Relaxed crystal structures

Rb2KTaSe4 (I-42m), relaxed in r2SCAN:
{"group": "I-42m", "cell": {"a": 8.353, "c": 8.04}, "sites": [["Ta", "2a", 0, 0, 0], ["K", "2b", 0, 0, 0.5], ["Rb", "4c", 0, 0.5, 0], ["Se", "8i", 0.166, 0.166, 0.1744]]}

Rb2KTaSe4 (Cmc21), relaxed in r2SCAN:
{"group": "Cmc2_1", "cell": {"a": 11.599, "b": 12.163, "c": 8.012}, "sites": [["Ta", "4a", 0, 0.2522, 0], ["K", "4a", 0, 0.1896, 0.5022], ["Rb", "8b", 0.2166, 0.5344, 0.0013], ["Se", "4a", 0, 0.3917, 0.2138], ["Se", "4a", 0, 0.0735, 0.1297], ["Se", "8b", 0.1683, 0.2716, 0.8278]]}

Rb2KTaSe4 (Fddd), relaxed in r2SCAN:
{"group": "Fddd", "origin": 2, "cell": {"a": 7.881, "b": 14.472, "c": 22.127}, "sites": [["Ta", "8a", 0.125, 0.125, 0.125], ["K", "8b", 0.125, 0.125, 0.625], ["Rb", "16g", 0.125, 0.125, 0.3146], ["Se", "32h", 0.2976, 0.2234, 0.1874]]}

Rb2KTaSe4 (C2/c), relaxed in r2SCAN:
{"group": "C2/c", "cell": {"a": 7.678, "b": 21.833, "c": 8.256, "beta": 117.9}, "sites": [["Ta", "4e", 0, 0.1333, 0.25], ["K", "4e", 0, 0.6848, 0.25], ["Rb", "4e", 0, 0.3258, 0.25], ["Rb", "4e", 0, 0.939, 0.25], ["Se", "8f", 0.9866, 0.1956, 0.486], ["Se", "8f", 0.7117, 0.0708, 0.1137]]}

Rb2KTaSe4 (P-1), no spin, relaxed in r2SCAN:
{"group": "P-1", "cell": {"a": 7.621, "b": 11.569, "c": 8.297, "alpha": 79.44, "beta": 118.2, "gamma": 108.88}, "sites": [["Ta", "2i", 0.1612, 0.2664, 0.2677], ["K", "2i", 0.6995, 0.3789, 0.2584], ["Rb", "2i", 0.3374, 0.6529, 0.208], ["Rb", "2i", 0.0482, 0.8803, 0.3252], ["Se", "2i", 0.1943, 0.4035, 0.4727], ["Se", "2i", 0.2028, 0.3755, 0.0042], ["Se", "2i", 0.8231, 0.1278, 0.1677], ["Se", "2i", 0.4209, 0.1594, 0.4308]]}

Rb2KTaSe4 (P-1), relaxed in r2SCAN:
{"group": "P-1", "cell": {"a": 7.62, "b": 11.569, "c": 8.298, "alpha": 79.43, "beta": 118.2, "gamma": 108.89}, "sites": [["Ta", "2i", 0.1611, 0.2665, 0.2678], ["K", "2i", 0.6994, 0.3789, 0.2584], ["Rb", "2i", 0.3374, 0.6531, 0.208], ["Rb", "2i", 0.048, 0.8803, 0.3253], ["Se", "2i", 0.1944, 0.4036, 0.4728], ["Se", "2i", 0.2028, 0.3756, 0.0042], ["Se", "2i", 0.823, 0.1279, 0.168], ["Se", "2i", 0.4208, 0.1594, 0.4308]]}

Rb2KTaSe4 (C2/c), relaxed in r2SCAN:
{"group": "C2/c", "cell": {"a": 8.165, "b": 20.628, "c": 8.34, "beta": 118.38}, "sites": [["Rb", "4e", 0, 0.073, 0.25], ["Rb", "4e", 0, 0.4179, 0.25], ["K", "4e", 0, 0.8171, 0.25], ["Ta", "4e", 0, 0.6224, 0.25], ["Se", "8f", 0.1417, 0.311, 0.6166], ["Se", "8f", 0.2383, 0.4434, 0.986]]}
